Relaxed structures from a DFT study of these cases:
- Si on In's site with added H near the interface of amorphous HfO2 on amorphous In2O3
- Si on In's site near the interface of amorphous HfO2 on amorphous In2O3

They can include metastable forms and reference structures, such as a clean host or a free molecule. Learned potentials proposed many of the starting structures, and made any amorphous part.

A periodic cell (Hf40In51O158Si, charge +3), relaxed in r2SCAN:
250
Lattice="11 0 0 0 11 0 0 0 26.2338" pbc="T T T"
O 10.888 9.513 0.019
Hf 5.413 5.503 0.191
O 9.512 7.212 0.304
Hf 7.719 8.214 0.253
O 5.836 9.511 0.256
O 10.935 4.586 0.422
O 1.088 0.858 0.541
In 9.81 0.24 0.622
O 3.79 6.528 0.579
O 7.722 0.899 0.736
In 1.71 5.743 0.727
O 2.712 3.719 0.97
O 2.801 9.714 1.131
In 0.764 2.9 1.333
In 5.74 0.38 1.396
In 4.343 8.351 1.441
O 3.799 1.317 1.591
O 8.658 9.425 1.719
O 6.551 7.454 1.845
O 9.914 2.001 1.857
In 10.655 8.411 1.937
In 7.945 2.867 1.991
O 5.57 4.698 1.996
O 1.426 7.356 2.156
In 2.147 0.192 2.451
O 6.117 2.077 2.649
In 4.224 3.122 2.662
O 1.022 4.847 2.87
O 8.258 4.697 3.032
O 0.188 10.274 3.081
O 1.377 2.006 3.247
In 7.404 9.054 3.35
O 5.619 10.205 3.259
In 6.524 5.924 3.398
O 4.211 7.544 3.413
In 10.135 5.398 3.579
In 2.358 6.51 3.802
O 9.889 7.513 3.751
In 10.326 1.444 3.868
O 8.285 1.943 4.083
O 3.539 4.506 4.156
O 2.671 10.591 4.499
In 6.373 0.93 4.561
In 1.607 3.641 4.596
O 4.38 1.954 4.654
O 7.05 7.503 4.666
O 10.455 3.477 4.759
In 4.208 9.07 4.861
In 0.774 9.63 5.023
O 7.819 10.318 5.021
O 6.419 4.887 5.33
O 2.213 8.104 5.332
In 8.296 3.566 5.447
O 1.333 5.617 5.54
O 10.716 0.52 5.682
O 9.174 5.53 5.652
In 8.911 7.572 5.708
In 4.798 3.638 5.816
In 3.223 0.873 6.126
O 5.066 10.64 6.249
O 6.742 2.296 6.257
O 1.907 2.614 6.406
O 10.324 8.953 6.475
O 4.62 7.853 6.622
In 8.972 10.643 6.662
In 10.781 4.968 6.886
In 6.064 6.299 6.909
In 2.656 6.733 6.988
O 4.214 5.151 7.213
O 7.452 7.933 7.325
In 0.35 1.683 7.447
O 9.681 3.167 7.417
O 4.228 2.262 7.552
O 1.9 10.929 7.597
In 5.711 9.31 7.827
In 6.053 1.372 7.999
O 1.54 5.023 8.113
O 10.122 6.506 8.175
O 10.181 0.196 8.329
O 7.43 10.739 8.282
In 2.967 3.634 8.484
In 0.426 9.3 8.472
O 7.234 5.316 8.553
O 1.73 7.711 8.569
In 8.37 7.159 9.052
O 4.749 10.902 9.179
O 1.459 2.244 9.334
In 8.695 3.579 9.275
O 5.496 7.821 9.291
O 6.808 2.578 9.481
In 2.598 0.436 9.564
In 0.674 6.1 9.646
O 9.635 8.924 9.622
In 8.878 10.949 9.955
In 5.996 4.489 10.056
O 10.311 4.522 10.116
O 4.009 4.271 10.156
O 1.31 10.032 10.376
O 9.375 1.897 10.656
Si 5.013 7.622 10.791
In 5.268 0.371 11.131
In 0.313 2.939 11.076
O 8.006 7.339 11.059
O 3.424 7.389 11.086
O 3.432 1.139 11.403
O 7.614 4.319 11.391
O 0.503 7.148 11.422
O 1.597 4.701 11.531
O 5.589 6.245 11.477
O 5.469 9.09 11.558
In 9.74 8.276 11.729
In 1.921 8.688 11.813
In 3.55 5.317 11.974
O 8.989 10.238 11.976
O 6.893 0.82 12.142
In 8.213 2.591 12.395
In 7.587 6.044 12.609
O 0.882 1.6 12.721
O 10.156 3.687 12.901
In 0.119 5.525 12.901
O 5.848 8.784 12.974
In 2.937 2.288 13.132
O 4.459 3.696 13.056
O 0.235 9.073 13.239
In 10.489 10.988 13.29
O 9.457 6.873 13.368
O 3.145 9.179 13.409
In 7.376 10.217 13.434
O 9.216 1.501 13.974
O 3.749 6.177 13.972
O 7.089 3.131 14.131
O 1.607 3.854 14.179
O 6.66 5.772 14.404
O 3.702 0.985 14.569
Hf 0.062 2.648 14.588
Hf 4.317 8.074 14.678
O 8.851 9.353 14.697
Hf 5.438 4.129 14.793
O 0.707 6.343 14.756
In 2.229 10.451 14.793
O 0.504 0.562 15.13
Hf 10.435 7.977 15.149
O 6.926 0.295 15.177
O 6.175 8.281 15.268
Hf 2.406 5.447 15.479
Hf 7.963 2.133 15.681
O 9.603 3.584 15.653
O 1.21 8.827 15.69
O 3.592 3.811 15.86
O 3.839 9.708 16.066
Hf 4.928 0.606 16.229
O 9.121 6.462 16.161
O 5.905 2.543 16.298
Hf 7.091 6.792 16.293
O 3.356 7.145 16.274
O 9.213 0.764 16.622
O 0.893 2.502 16.579
O 5.717 5.288 16.614
Hf 8.14 10.022 16.576
O 9.932 9.008 16.959
Hf 9.339 4.737 17.299
Hf 0.146 0.839 17.43
O 1.808 5.05 17.358
Hf 2.322 8.53 17.378
O 8.031 3.191 17.525
O 7.344 8.363 17.533
O 6.292 10.789 17.498
O 3.604 1.114 17.596
Hf 2.583 3.113 17.646
Hf 6.249 3.99 18.017
O 1.4 10.332 17.951
O 0.782 7.431 18.108
O 7.619 5.626 18.213
O 4.41 3.41 18.53
O 10.62 4.469 18.744
O 8.541 10.19 18.807
O 1.499 1.668 18.935
O 10.072 1.551 19.029
Hf 10.184 8.601 18.982
Hf 6.55 9.639 19.116
O 3.2 9.012 19.195
Hf 2.924 0.122 19.413
Hf 1.257 5.8 19.354
O 5.809 7.842 19.5
O 2.135 3.873 19.613
O 3.189 6.236 19.613
O 9.011 7.276 19.827
O 4.963 10.722 19.891
Hf 0.224 2.936 20.129
O 6.124 4.482 20.073
Hf 7.129 6.408 20.237
Hf 8.941 0.555 20.417
O 10.553 9.985 20.366
Hf 4.099 3.654 20.508
O 7.212 1.783 20.567
O 0.455 7.505 20.588
Hf 4.03 7.635 20.596
O 3.659 1.686 20.775
O 7.198 10.224 21.029
O 0.304 4.942 21.144
O 1.98 10.704 21.223
O 9.58 2.475 21.32
O 8.453 5.135 21.259
Hf 5.638 0.763 21.526
O 5.476 6.613 21.61
Hf 7.476 3.472 21.808
Hf 0.877 9.106 21.829
O 3.202 4.705 21.948
Hf 9.881 6.553 21.851
O 1.091 2.467 21.966
O 7.817 7.572 21.985
O 5.386 2.85 22.114
O 2.756 8.001 22.114
O 9.279 0.136 22.374
O 10.007 8.534 22.671
O 4.266 10.907 22.715
Hf 2.494 1.067 22.811
Hf 8.033 9.556 22.889
Hf 1.314 4.452 22.997
O 6.508 4.751 23.216
O 0.562 6.441 23.215
Hf 10.236 1.765 23.268
O 6.775 0.298 23.488
O 8.222 2.746 23.483
Hf 6.594 6.756 23.455
Hf 4.454 4.387 23.565
O 6.174 8.793 23.65
O 0.816 0.545 23.755
O 3.004 2.815 23.793
O 9.091 6.294 23.905
O 1.166 8.992 23.891
O 10.757 3.644 23.985
Hf 2.647 7.286 24.104
O 4.662 6.37 24.158
O 2.523 5.223 24.433
Hf 5.041 10.293 24.529
Hf 10.455 7.872 24.727
O 3.143 0.429 24.843
O 8.579 9.043 24.818
O 9.37 1.109 25.008
O 3.542 8.906 24.956
Hf 7.436 1.761 25.081
In 9.389 4.714 25.286
O 4.965 3.838 25.464
O 5.491 1.119 25.565
O 6.883 6.585 25.556
O 1.247 7.296 25.63
Hf 1.798 10.111 25.582
In 3.536 2.239 25.86
O 7.855 3.56 26.142

A periodic cell (Hf40In51O158Si, charge +3), relaxed in r2SCAN:
250
Lattice="11 0 0 0 11 0 0 0 26.2338" pbc="T T T"
O 10.894 9.508 0.028
Hf 5.373 5.502 0.168
O 9.514 7.217 0.317
Hf 7.724 8.223 0.267
O 5.84 9.503 0.261
O 10.942 4.579 0.413
O 1.104 0.846 0.541
In 9.81 0.236 0.608
O 3.775 6.548 0.617
O 7.725 0.894 0.725
In 1.694 5.755 0.766
O 2.72 3.719 0.968
O 2.812 9.699 1.147
In 0.773 2.892 1.324
In 5.75 0.374 1.396
In 4.372 8.359 1.492
O 3.805 1.309 1.588
O 8.658 9.441 1.729
O 9.927 1.99 1.842
O 6.576 7.494 1.904
In 7.959 2.859 1.973
O 5.564 4.715 1.979
In 10.636 8.431 1.963
O 1.395 7.367 2.201
In 2.161 0.187 2.462
O 6.122 2.087 2.631
In 4.228 3.125 2.648
O 1.018 4.852 2.861
O 8.275 4.699 2.991
O 0.198 10.277 3.108
O 1.383 2.003 3.244
O 5.638 10.2 3.264
In 6.556 5.909 3.384
In 7.421 9.02 3.387
O 4.213 7.563 3.467
In 10.132 5.413 3.574
O 9.797 7.526 3.749
In 2.366 6.52 3.823
In 10.333 1.427 3.857
O 8.294 1.933 4.051
O 3.53 4.506 4.145
In 6.383 0.926 4.535
O 2.68 10.589 4.516
O 4.381 1.946 4.635
In 1.599 3.643 4.587
O 10.451 3.474 4.741
O 7.008 7.467 4.741
In 4.22 9.073 4.932
O 7.824 10.312 5.023
In 0.788 9.649 5.059
O 6.429 4.847 5.292
In 8.311 3.54 5.44
O 2.228 8.11 5.372
O 1.313 5.626 5.528
O 9.163 5.523 5.634
O 10.705 0.527 5.691
In 4.794 3.638 5.792
In 8.912 7.566 5.762
In 3.227 0.883 6.128
O 6.763 2.266 6.226
O 5.058 10.632 6.293
O 1.899 2.629 6.41
O 10.322 8.96 6.486
In 8.956 10.643 6.676
In 6.087 6.325 6.805
O 4.609 7.876 6.765
In 10.772 4.971 6.874
In 2.645 6.737 7.013
O 4.213 5.171 7.173
O 9.689 3.175 7.408
O 7.418 7.975 7.365
In 0.345 1.677 7.452
O 4.242 2.288 7.504
O 1.898 10.939 7.605
In 5.694 9.332 7.941
In 6.048 1.369 7.966
O 1.531 5.05 8.106
O 10.066 6.514 8.144
O 10.167 0.198 8.341
O 7.427 10.755 8.292
In 2.944 3.63 8.432
O 7.18 5.378 8.513
In 0.401 9.329 8.501
O 1.698 7.732 8.578
In 8.329 7.184 9.078
O 4.747 10.991 9.215
O 1.462 2.244 9.318
In 8.718 3.599 9.273
O 6.851 2.596 9.393
In 2.605 0.443 9.583
In 0.633 6.137 9.619
O 9.608 8.93 9.638
O 5.651 8.22 9.711
In 5.981 4.442 9.975
In 8.841 10.992 9.971
O 3.995 4.146 10.129
O 10.325 4.553 10.113
O 1.314 10.038 10.4
O 9.438 1.93 10.623
Si 5.046 7.548 11.003
In 0.337 2.956 11.053
O 3.427 7.332 11.085
O 8.011 7.313 11.096
In 5.281 0.475 11.178
O 7.649 4.303 11.309
O 3.406 1.134 11.44
O 5.569 6.051 11.411
O 0.496 7.145 11.417
O 1.592 4.685 11.542
In 9.733 8.277 11.745
In 1.928 8.658 11.804
In 3.552 5.221 11.941
O 7.041 0.935 11.959
O 9.069 10.268 11.966
In 8.277 2.637 12.381
O 5.766 9.697 12.409
O 5.47 8.279 12.485
In 7.629 5.969 12.592
O 0.884 1.629 12.713
O 10.16 3.702 12.909
In 0.138 5.533 12.905
O 4.469 3.633 13.051
In 10.578 0.005 13.245
In 2.92 2.271 13.166
O 0.233 9.054 13.25
O 9.47 6.858 13.375
O 3.11 9.172 13.421
In 7.487 10.4 13.402
O 9.224 1.473 13.963
O 3.768 6.109 13.959
O 7.102 3.124 14.115
O 1.598 3.847 14.19
O 6.681 5.736 14.372
O 3.706 0.979 14.588
Hf 0.05 2.649 14.598
Hf 4.292 8.029 14.631
O 8.828 9.35 14.693
Hf 5.435 4.119 14.776
O 0.718 6.349 14.761
In 2.245 10.442 14.827
O 0.524 0.568 15.121
Hf 10.432 7.984 15.139
O 6.154 8.25 15.127
O 6.927 0.321 15.178
Hf 2.406 5.429 15.478
Hf 7.963 2.155 15.685
O 9.597 3.599 15.654
O 1.206 8.827 15.707
O 3.59 3.792 15.859
O 3.857 9.695 16.079
Hf 4.933 0.599 16.235
O 9.11 6.476 16.15
Hf 7.075 6.815 16.229
O 3.35 7.136 16.244
O 5.907 2.559 16.288
O 9.223 0.782 16.617
O 0.884 2.503 16.584
O 5.711 5.31 16.583
Hf 8.152 10.038 16.569
O 9.925 9.006 16.96
Hf 9.326 4.762 17.302
Hf 0.15 0.836 17.433
O 1.817 5.046 17.363
Hf 2.335 8.521 17.377
O 8.024 3.211 17.527
O 7.277 8.39 17.465
O 6.316 10.829 17.505
O 3.606 1.113 17.599
Hf 2.585 3.106 17.645
Hf 6.24 4.018 17.999
O 1.407 10.324 17.952
O 0.791 7.428 18.116
O 7.606 5.647 18.203
O 4.41 3.42 18.523
O 10.615 4.477 18.741
O 8.543 10.172 18.803
O 1.499 1.662 18.935
O 10.072 1.543 19.028
Hf 10.196 8.6 18.984
Hf 6.547 9.639 19.103
O 3.207 9.004 19.196
Hf 2.925 0.114 19.412
Hf 1.262 5.796 19.356
O 5.816 7.841 19.505
O 2.135 3.866 19.612
O 3.195 6.234 19.618
O 9.004 7.285 19.815
O 4.966 10.718 19.885
Hf 0.222 2.935 20.123
O 6.125 4.484 20.068
Hf 7.128 6.408 20.239
Hf 8.938 0.545 20.413
O 10.556 9.984 20.372
Hf 4.102 3.647 20.502
O 7.213 1.774 20.566
O 0.451 7.503 20.599
Hf 4.035 7.632 20.606
O 3.661 1.68 20.771
O 7.198 10.212 21.023
O 0.308 4.94 21.144
O 1.988 10.692 21.221
O 9.579 2.471 21.313
O 8.459 5.132 21.255
Hf 5.64 0.755 21.523
O 5.479 6.615 21.626
Hf 7.479 3.467 21.799
Hf 0.877 9.105 21.841
O 3.204 4.695 21.942
Hf 9.88 6.552 21.856
O 1.091 2.463 21.958
O 7.824 7.563 21.99
O 5.389 2.845 22.109
O 2.752 7.988 22.123
O 9.272 0.131 22.368
O 10.008 8.532 22.682
O 4.268 10.898 22.713
Hf 2.494 1.058 22.806
Hf 8.031 9.55 22.889
Hf 1.313 4.444 22.994
O 6.513 4.745 23.213
O 0.543 6.426 23.232
Hf 10.236 1.757 23.257
O 6.774 0.287 23.48
O 8.22 2.736 23.472
Hf 6.613 6.745 23.474
Hf 4.456 4.377 23.555
O 0.811 0.528 23.73
O 6.178 8.781 23.654
O 3.003 2.805 23.789
O 9.067 6.292 23.916
O 1.169 8.977 23.903
O 10.758 3.633 23.98
Hf 2.648 7.278 24.115
O 4.676 6.35 24.191
O 2.531 5.217 24.419
Hf 5.042 10.282 24.527
Hf 10.454 7.868 24.74
O 3.138 0.415 24.84
O 8.578 9.042 24.826
O 9.371 1.1 24.995
O 3.548 8.896 24.958
Hf 7.435 1.753 25.071
In 9.394 4.702 25.281
O 4.963 3.819 25.453
O 5.491 1.105 25.56
O 6.87 6.589 25.592
O 1.251 7.289 25.643
Hf 1.811 10.091 25.601
In 3.535 2.225 25.857
O 7.864 3.545 26.127

A periodic cell (Hf40In51O158Si, charge +3), relaxed in r2SCAN:
250
Lattice="11 0 0 0 11 0 0 0 26.2338" pbc="T T T"
O 10.886 9.514 0.021
Hf 5.396 5.505 0.189
O 5.84 9.508 0.25
O 9.514 7.215 0.306
Hf 7.721 8.221 0.269
O 10.95 4.583 0.406
O 1.094 0.856 0.54
In 9.816 0.245 0.628
O 3.789 6.542 0.611
O 7.728 0.898 0.738
In 1.71 5.751 0.742
O 2.722 3.719 0.969
O 2.813 9.712 1.133
In 0.771 2.902 1.333
In 5.752 0.375 1.404
In 4.367 8.362 1.482
O 3.81 1.317 1.596
O 8.656 9.425 1.733
O 9.917 2.003 1.868
O 6.553 7.477 1.873
In 7.948 2.875 1.989
O 5.585 4.7 1.989
In 10.649 8.423 1.955
O 1.418 7.364 2.171
In 2.155 0.193 2.456
O 6.129 2.074 2.656
In 4.242 3.127 2.659
O 8.296 4.749 2.898
O 1.023 4.846 2.856
O 0.195 10.282 3.086
O 1.379 2.008 3.243
O 5.634 10.207 3.264
In 6.578 5.908 3.386
In 7.413 9.041 3.387
O 4.214 7.575 3.458
In 10.135 5.401 3.562
In 2.372 6.529 3.808
O 9.876 7.524 3.766
In 10.326 1.467 3.884
O 8.287 2 4.109
O 3.556 4.512 4.142
O 2.676 10.611 4.508
In 6.382 0.936 4.581
In 1.634 3.648 4.578
O 4.395 1.964 4.669
O 7.051 7.472 4.703
O 10.485 3.491 4.792
In 4.213 9.086 4.92
In 0.785 9.657 5.031
O 7.844 10.354 5.006
O 6.444 4.857 5.313
O 2.234 8.126 5.361
In 8.301 3.54 5.543
O 1.351 5.639 5.516
O 9.161 5.515 5.598
O 10.711 0.547 5.697
In 4.808 3.638 5.832
In 8.955 7.561 5.754
In 3.242 0.897 6.136
O 6.724 2.274 6.304
O 5.055 10.626 6.265
O 1.926 2.645 6.401
O 10.347 8.983 6.479
In 8.965 10.652 6.68
In 10.796 4.953 6.812
In 6.104 6.341 6.83
O 4.624 7.876 6.755
In 2.662 6.746 6.996
O 4.217 5.17 7.165
O 7.465 8.032 7.283
O 9.686 3.201 7.44
In 0.365 1.715 7.451
O 4.212 2.263 7.632
O 1.916 10.978 7.592
In 5.723 9.355 7.91
In 6.065 1.434 8.12
O 1.525 5.074 8.1
O 9.98 6.465 8.084
O 10.183 0.232 8.343
O 7.451 10.795 8.302
In 2.987 3.719 8.51
O 7.209 5.446 8.537
O 1.691 7.756 8.542
In 0.479 9.42 8.455
In 8.277 7.289 9.068
O 1.487 2.297 9.324
In 8.761 3.688 9.319
O 4.786 10.911 9.259
O 6.868 2.757 9.438
In 2.686 0.535 9.538
In 0.527 6.227 9.509
O 5.933 8.075 9.574
O 9.723 8.903 9.612
In 8.871 10.969 9.979
O 4.056 4.553 10.089
In 6.059 4.625 10.098
O 10.421 4.565 10.181
O 1.402 10.103 10.327
O 9.416 1.932 10.633
In 0.334 2.89 11.102
O 8.223 7.231 11.112
O 3.706 7.644 11.117
Si 5.347 7.861 11.066
In 5.17 0.147 11.337
O 3.492 1.265 11.388
O 7.685 4.324 11.403
O 0.748 7.013 11.427
O 5.747 6.364 11.66
In 9.922 8.232 11.702
In 2.024 8.742 11.727
O 1.832 4.338 11.79
O 6.984 0.763 11.94
In 3.611 5.513 11.915
O 9.077 10.184 11.927
O 5.775 9.169 12.02
In 8.208 2.536 12.36
In 7.765 5.985 12.691
O 0.893 1.557 12.803
O 10.178 3.689 12.914
In 0.284 5.451 12.937
In 2.901 2.527 13.022
O 4.471 3.913 13.091
O 0.369 9.045 13.13
O 3.192 9.444 13.329
In 7.408 10.134 13.274
O 9.618 6.872 13.39
In 10.47 10.91 13.37
O 3.329 6.379 13.858
O 9.222 1.496 13.965
O 7.036 2.97 14.083
O 1.554 3.854 14.322
O 3.751 1.168 14.521
O 6.797 5.603 14.45
Hf 0.028 2.617 14.604
O 9.146 9.55 14.582
Hf 3.85 8.13 14.707
O 7.12 8.377 14.674
Hf 5.486 4.039 14.809
In 2.261 10.683 14.752
O 0.666 6.275 14.873
O 5.782 7.954 15.017
O 6.917 0.198 15.065
Hf 10.517 7.953 15.113
O 0.468 0.547 15.214
Hf 2.377 5.393 15.545
O 1.392 8.81 15.545
O 9.548 3.547 15.646
Hf 7.963 2.077 15.67
O 3.6 3.801 15.896
O 3.795 9.79 16.078
Hf 4.927 0.628 16.202
O 9.12 6.428 16.165
O 5.922 2.51 16.306
Hf 7.096 6.718 16.266
O 3.296 7.113 16.373
Hf 8.162 9.964 16.446
O 9.184 0.727 16.623
O 0.85 2.51 16.628
O 5.689 5.245 16.601
O 9.919 8.915 16.906
Hf 9.337 4.713 17.29
O 7.139 8.409 17.339
Hf 0.108 0.842 17.447
O 1.781 5.017 17.408
Hf 2.275 8.56 17.42
O 6.342 10.877 17.446
O 8.018 3.178 17.53
O 3.564 1.1 17.571
Hf 2.576 3.082 17.668
Hf 6.244 3.977 18.022
O 1.304 10.295 17.982
O 0.776 7.423 18.105
O 7.596 5.64 18.17
O 4.413 3.367 18.546
O 10.598 4.468 18.767
O 8.544 10.116 18.754
O 1.484 1.647 18.96
O 10.038 1.556 19.031
Hf 10.177 8.6 18.972
Hf 6.537 9.668 19.039
O 3.215 9.033 19.186
Hf 2.921 0.134 19.427
Hf 1.254 5.785 19.366
O 5.828 7.865 19.493
O 2.134 3.857 19.631
O 3.183 6.246 19.623
O 8.98 7.289 19.786
O 4.974 10.755 19.851
Hf 0.207 2.932 20.137
O 6.12 4.491 20.069
Hf 7.118 6.418 20.24
Hf 8.927 0.529 20.408
O 10.526 9.982 20.373
Hf 4.099 3.645 20.517
O 7.208 1.78 20.56
O 0.43 7.502 20.586
Hf 4.039 7.644 20.596
O 3.645 1.675 20.786
O 7.199 10.213 20.988
O 0.305 4.935 21.155
O 8.457 5.131 21.242
O 1.972 10.692 21.22
O 9.571 2.462 21.322
Hf 5.642 0.754 21.519
O 5.473 6.627 21.61
Hf 7.479 3.467 21.799
Hf 0.863 9.103 21.833
Hf 9.875 6.545 21.858
O 1.083 2.461 21.971
O 3.202 4.701 21.952
O 7.82 7.557 21.983
O 5.385 2.841 22.108
O 2.745 7.995 22.103
O 9.26 0.131 22.367
O 9.999 8.529 22.676
O 4.261 10.895 22.703
Hf 2.491 1.06 22.812
Hf 8.02 9.548 22.878
Hf 1.31 4.441 23.005
O 6.503 4.753 23.199
O 0.547 6.432 23.224
Hf 10.23 1.755 23.265
O 6.766 0.286 23.467
O 8.21 2.734 23.475
Hf 6.603 6.751 23.471
Hf 4.452 4.383 23.568
O 6.164 8.785 23.632
O 0.809 0.53 23.744
O 2.999 2.809 23.795
O 9.073 6.287 23.908
O 1.162 8.984 23.89
O 10.747 3.635 23.983
Hf 2.643 7.284 24.1
O 4.666 6.362 24.171
O 2.524 5.222 24.431
Hf 5.038 10.286 24.524
Hf 10.449 7.872 24.734
O 3.141 0.422 24.84
O 8.562 9.033 24.812
O 3.54 8.901 24.944
O 9.368 1.097 25.004
Hf 7.436 1.756 25.081
In 9.39 4.711 25.292
O 4.966 3.832 25.462
O 5.494 1.109 25.562
O 6.877 6.588 25.574
O 1.251 7.3 25.633
Hf 1.802 10.098 25.59
In 3.538 2.23 25.864
O 7.86 3.545 26.127

A periodic cell (Hf40In51O158Si, charge +1), relaxed in r2SCAN:
250
Lattice="11 0 0 0 11 0 0 0 26.2338" pbc="T T T"
O 10.882 9.482 0.059
Hf 7.712 8.199 0.208
O 5.872 9.473 0.238
Hf 5.54 5.464 0.283
O 9.518 7.163 0.256
O 0.001 4.562 0.388
In 9.853 0.252 0.575
O 1.087 0.778 0.584
In 1.805 5.7 0.553
O 3.895 6.459 0.629
O 7.748 0.871 0.692
O 2.72 3.649 0.987
O 2.862 9.585 1.239
In 5.756 0.312 1.383
In 0.764 2.901 1.423
In 4.463 8.277 1.546
O 3.784 1.228 1.597
O 8.638 9.313 1.732
O 6.525 7.272 1.767
O 9.91 1.96 1.898
In 10.643 8.299 1.946
In 7.924 2.803 2.001
O 5.61 4.553 2.049
O 1.389 7.163 2.137
In 2.146 0.105 2.506
O 6.119 1.949 2.677
In 4.221 3.014 2.681
O 0.978 4.654 2.92
O 8.295 4.667 2.91
O 0.192 10.142 3.112
O 5.61 10.041 3.172
O 1.347 1.884 3.3
In 6.565 5.794 3.424
In 7.42 8.958 3.366
O 4.219 7.407 3.493
In 10.129 5.272 3.626
In 2.345 6.36 3.785
O 9.901 7.403 3.785
In 10.286 1.35 3.911
O 8.245 1.886 4.126
O 3.518 4.387 4.167
O 2.647 10.471 4.54
In 6.332 0.796 4.616
O 7.047 7.389 4.644
O 4.351 1.84 4.671
In 1.601 3.509 4.652
O 10.438 3.351 4.859
In 4.183 8.92 4.942
O 7.844 10.245 4.982
In 0.763 9.524 5.065
O 6.426 4.735 5.35
O 2.215 7.968 5.36
O 1.282 5.512 5.535
In 8.265 3.384 5.601
O 9.119 5.387 5.644
O 10.659 0.414 5.723
In 8.926 7.44 5.733
In 4.79 3.498 5.861
O 5.071 10.473 6.144
In 3.23 0.737 6.179
O 6.681 2.124 6.365
O 1.87 2.49 6.454
O 10.321 8.845 6.513
In 8.928 10.521 6.692
O 4.597 7.752 6.836
In 10.736 4.8 6.869
In 6.053 6.184 6.892
In 2.611 6.597 7.008
O 4.173 5.059 7.152
O 7.442 7.837 7.24
In 0.334 1.519 7.517
O 9.613 3.028 7.463
O 4.183 2.178 7.579
O 1.864 10.822 7.602
In 5.691 9.238 7.941
O 1.474 4.934 8.111
O 10.005 6.386 8.117
In 5.954 1.25 8.203
O 7.43 10.661 8.267
O 10.139 0.026 8.399
In 2.88 3.514 8.519
In 0.433 9.246 8.513
O 7.18 5.283 8.603
O 1.698 7.604 8.605
In 8.284 7.127 9.049
O 4.673 10.743 9.027
In 8.636 3.487 9.319
O 1.399 2.119 9.356
O 6.777 2.544 9.53
In 2.735 0.351 9.598
In 0.528 6.06 9.575
O 6.325 8.129 9.653
O 9.578 8.725 9.734
O 3.958 4.345 10.041
In 8.765 10.768 9.998
In 5.966 4.412 10.149
O 10.3 4.414 10.064
O 1.345 9.969 10.322
O 9.255 1.747 10.683
In 0.173 2.858 11.095
Si 6.288 7.566 11.173
O 5.492 6.17 11.289
O 3.373 1.276 11.367
O 7.659 4.108 11.403
O 0.418 7.051 11.374
O 7.874 7.067 11.354
O 1.724 4.42 11.629
In 3.638 5.376 11.905
In 9.642 8.189 11.86
In 1.77 8.698 11.854
O 8.8 10.131 12.039
O 6.532 0.459 12.174
In 7.744 2.132 12.224
O 5.736 8.619 12.27
O 3.055 7.248 12.529
In 4.548 0.197 12.641
O 0.747 1.741 12.784
In 2.73 2.654 12.903
O 4.521 3.708 12.896
O 10.142 4.03 12.956
In 0.502 5.619 12.996
In 8.339 5.209 13.059
O 0.134 9.113 13.207
O 3.063 9.682 13.18
O 9.622 6.854 13.494
In 10.21 10.948 13.515
In 7.09 9.86 13.567
O 9.207 1.709 13.882
O 6.973 3.029 13.945
Hf 4.375 8.063 14.08
O 4.281 5.91 14.216
O 1.582 4.075 14.264
O 3.612 1.294 14.355
O 5.155 10.134 14.434
Hf 0.021 2.793 14.584
Hf 5.39 4.189 14.731
O 7.118 5.4 14.684
O 6.296 7.913 14.715
O 8.88 9.467 14.719
In 2.206 10.698 14.799
O 0.87 6.519 14.871
O 7.119 0.45 15.219
O 0.436 0.71 15.165
Hf 10.458 8.018 15.219
Hf 2.607 5.621 15.518
Hf 7.945 2.296 15.614
O 9.564 3.77 15.6
O 1.12 9.081 15.651
O 3.597 3.844 15.849
O 3.367 7.554 15.866
Hf 4.994 0.616 16.07
O 5.928 2.691 16.25
O 9.161 6.611 16.233
Hf 7.054 6.865 16.206
O 3.523 10.174 16.395
O 9.261 0.984 16.625
O 0.874 2.688 16.569
Hf 8.207 10.233 16.61
O 5.609 5.476 16.652
O 9.909 9.113 17.007
Hf 2.353 8.723 17.238
Hf 9.331 4.87 17.294
O 7.136 8.596 17.272
Hf 0.159 0.993 17.424
O 2.051 5.292 17.398
O 6.269 0.002 17.494
O 3.644 1.364 17.535
O 8.028 3.334 17.51
Hf 2.639 3.208 17.601
Hf 6.232 4.138 17.968
O 0.817 7.554 18.086
O 1.252 10.392 18.076
O 7.618 5.758 18.21
O 4.416 3.599 18.548
O 10.691 4.619 18.686
O 8.512 10.305 18.793
O 1.515 1.794 18.905
O 10.076 1.684 19.029
Hf 10.306 8.762 19.002
Hf 6.516 9.767 19.046
O 3.269 9.086 19.069
Hf 2.956 0.238 19.254
Hf 1.313 5.959 19.329
O 5.862 7.951 19.451
O 2.137 3.996 19.61
O 3.241 6.309 19.732
O 9.058 7.433 19.799
O 4.951 10.826 19.865
Hf 0.245 3.081 20.083
O 6.157 4.591 20.08
Hf 7.166 6.521 20.198
Hf 8.921 0.664 20.394
O 10.51 10.164 20.437
Hf 4.092 3.818 20.504
O 7.199 1.897 20.567
O 0.5 7.712 20.61
Hf 4.05 7.819 20.557
O 3.679 1.815 20.739
O 7.157 10.313 21.005
O 0.304 5.093 21.128
O 2.096 10.786 21.075
O 8.478 5.255 21.247
O 9.589 2.593 21.302
Hf 5.624 0.876 21.48
O 5.494 6.748 21.551
Hf 7.468 3.595 21.785
Hf 9.916 6.698 21.813
O 1.124 2.635 21.923
Hf 0.884 9.372 21.893
O 3.186 4.788 22.018
O 7.839 7.664 21.985
O 5.373 2.951 22.12
O 2.793 8.188 22.097
O 9.146 0.274 22.365
O 4.279 0.021 22.711
Hf 2.498 1.152 22.686
O 10.016 8.657 22.701
Hf 8.018 9.636 22.87
Hf 1.294 4.545 22.986
O 0.717 0.442 23.228
Hf 10.221 1.85 23.186
O 6.491 4.834 23.201
O 0.634 6.552 23.207
Hf 6.523 6.84 23.388
O 6.767 0.352 23.53
O 8.184 2.803 23.462
Hf 4.452 4.41 23.604
O 6.15 8.872 23.615
O 3.01 2.821 23.815
O 9.195 6.345 23.88
O 1.19 9.059 23.93
O 10.748 3.701 23.963
O 4.596 6.433 24.038
Hf 2.651 7.338 24.018
O 2.473 5.263 24.512
Hf 5.009 10.333 24.501
Hf 10.474 7.917 24.706
O 2.993 0.391 24.819
O 8.57 9.076 24.818
O 9.421 1.184 24.977
Hf 7.45 1.772 25.048
O 3.586 8.896 24.961
In 9.401 4.781 25.315
O 4.961 3.872 25.496
O 6.875 6.597 25.473
O 5.454 1.126 25.581
O 1.324 7.42 25.648
Hf 1.868 9.956 25.725
In 3.509 2.192 25.854
O 7.843 3.592 26.148
